Relaxed structures: Zn0.125Cd0.875Se/Zn0.5Mg0.5Se0.5Te0.5 on Zn0.25Cd0.75Se(001)

Each layer is strained to the substrate's lattice, and an alloy is one quasirandom cell.

Bulk Zn0.5Mg0.5Se0.5Te0.5, strained in its (001) plane (8 Mg, 8 Se, 8 Te and 8 Zn atoms), relaxed in r2SCAN+rVV10:
32
Lattice="8.4825 0 0 0 8.4825 0 0 0 12.096" pbc="T T T"
Mg 4.046 4.272 0.687
Mg 0.154 4.398 0.808
Mg 4.204 8.45 0.806
Zn 0.063 8.365 0.884
Se 6.415 8.35 2.172
Te 6.309 4.344 2.263
Se 2.081 8.454 2.303
Se 2.143 4.269 2.397
Mg 6.414 1.954 3.636
Zn 2.1 2.085 3.656
Zn 2.173 6.401 3.717
Zn 6.289 6.485 3.78
Se 4.207 6.491 5.128
Te 4.178 2.02 5.229
Te 0.017 6.395 5.24
Te 0.088 2.092 5.33
Mg 4.223 4.413 6.616
Zn 4.124 8.357 6.747
Zn 0.026 4.274 6.785
Zn 0.12 8.446 6.876
Te 6.323 8.434 8.22
Te 6.385 4.292 8.307
Se 2.16 8.364 8.273
Te 2.104 4.328 8.371
Mg 2.231 1.951 9.793
Mg 6.246 2.094 9.925
Zn 2.11 6.479 9.877
Mg 6.38 6.402 10.074
Se 4.117 6.407 11.338
Se 4.189 2.081 11.433
Se 0.131 6.472 11.391
Te 0.042 2.03 11.472

A superlattice of the two layers (20 Cd, 12 Mg, 36 Se, 12 Te and 16 Zn atoms), relaxed in r2SCAN:
96
Lattice="8.4825 0 0 0 8.4825 0 0 0 36.5454" pbc="T T T"
Cd 4.279 4.312 0.653
Cd 4.253 8.436 0.739
Zn 0.005 0.014 0.82
Cd 8.456 4.249 0.791
Se 2.037 8.467 2.202
Se 6.455 0.104 2.261
Se 2.167 4.271 2.251
Se 6.325 4.144 2.353
Cd 2.133 2.118 3.769
Zn 6.365 2.103 3.754
Cd 2.114 6.381 3.815
Cd 6.376 6.389 3.771
Se 4.362 2.11 5.224
Se 8.374 2.128 5.211
Se 4.255 6.369 5.349
Se 8.476 6.362 5.363
Cd 4.258 0.035 6.874
Cd 8.466 0.05 6.857
Cd 4.262 4.205 6.875
Cd 8.468 4.199 6.869
Se 2.115 0.013 8.429
Se 6.368 0.005 8.455
Se 2.113 4.238 8.451
Se 6.375 4.242 8.476
Cd 2.094 2.113 10.032
Cd 6.387 2.112 10.031
Cd 2.093 6.381 10.042
Cd 6.383 6.376 10.04
Se 8.476 2.022 11.646
Se 4.245 2.14 11.556
Se 4.249 6.344 11.597
Se 8.465 6.473 11.681
Cd 4.293 0.022 13.12
Zn 8.445 0.028 13.099
Cd 8.454 4.23 13.117
Cd 4.282 4.218 13.177
Se 2.006 0.023 14.466
Se 6.486 0.111 14.628
Se 2.106 4.224 14.662
Se 6.392 4.117 14.782
Cd 2.077 6.439 16.081
Cd 6.399 6.402 16.144
Cd 2.065 2.045 16.157
Zn 6.418 2.067 16.175
Se 4.339 2.063 17.553
Se 4.208 6.393 17.63
Se 8.381 2.023 17.699
Se 0.028 6.434 17.737
Mg 4.141 4.214 18.961
Mg 4.236 0.001 19.088
Mg 0.085 4.231 19.053
Zn 8.48 8.459 19.134
Se 2.059 0.015 20.514
Se 6.405 8.395 20.495
Se 2.142 4.236 20.58
Te 6.323 4.307 20.609
Zn 2.095 2.101 21.905
Zn 2.155 6.395 21.907
Mg 6.388 1.949 22.002
Zn 6.301 6.489 22.06
Se 4.183 6.493 23.366
Te 4.136 2.027 23.532
Te 0.038 6.391 23.505
Te 0.104 2.095 23.618
Mg 4.222 4.433 24.884
Zn 4.115 8.346 25.019
Zn 0.036 4.277 25.077
Zn 0.128 8.44 25.149
Te 6.322 8.429 26.494
Te 6.381 4.281 26.582
Se 2.161 8.363 26.562
Te 2.116 4.327 26.657
Mg 2.227 1.95 28.077
Mg 6.243 2.086 28.215
Zn 2.115 6.476 28.16
Mg 6.377 6.392 28.343
Se 4.122 6.4 29.62
Se 4.183 2.079 29.722
Se 0.128 6.477 29.659
Te 0.045 2.031 29.76
Mg 4.052 4.273 31.074
Mg 0.179 4.413 31.167
Mg 4.185 8.438 31.182
Zn 0.058 8.357 31.264
Se 6.396 8.337 32.543
Te 6.337 4.365 32.603
Se 2.082 8.431 32.703
Se 2.137 4.288 32.79
Mg 6.431 1.973 33.947
Zn 2.082 2.087 34.024
Zn 2.176 6.397 34.176
Zn 6.274 6.466 34.166
Te 4.212 2.094 35.525
Se 4.238 6.41 35.557
Te 0.056 2.025 35.682
Te 8.454 6.478 35.675
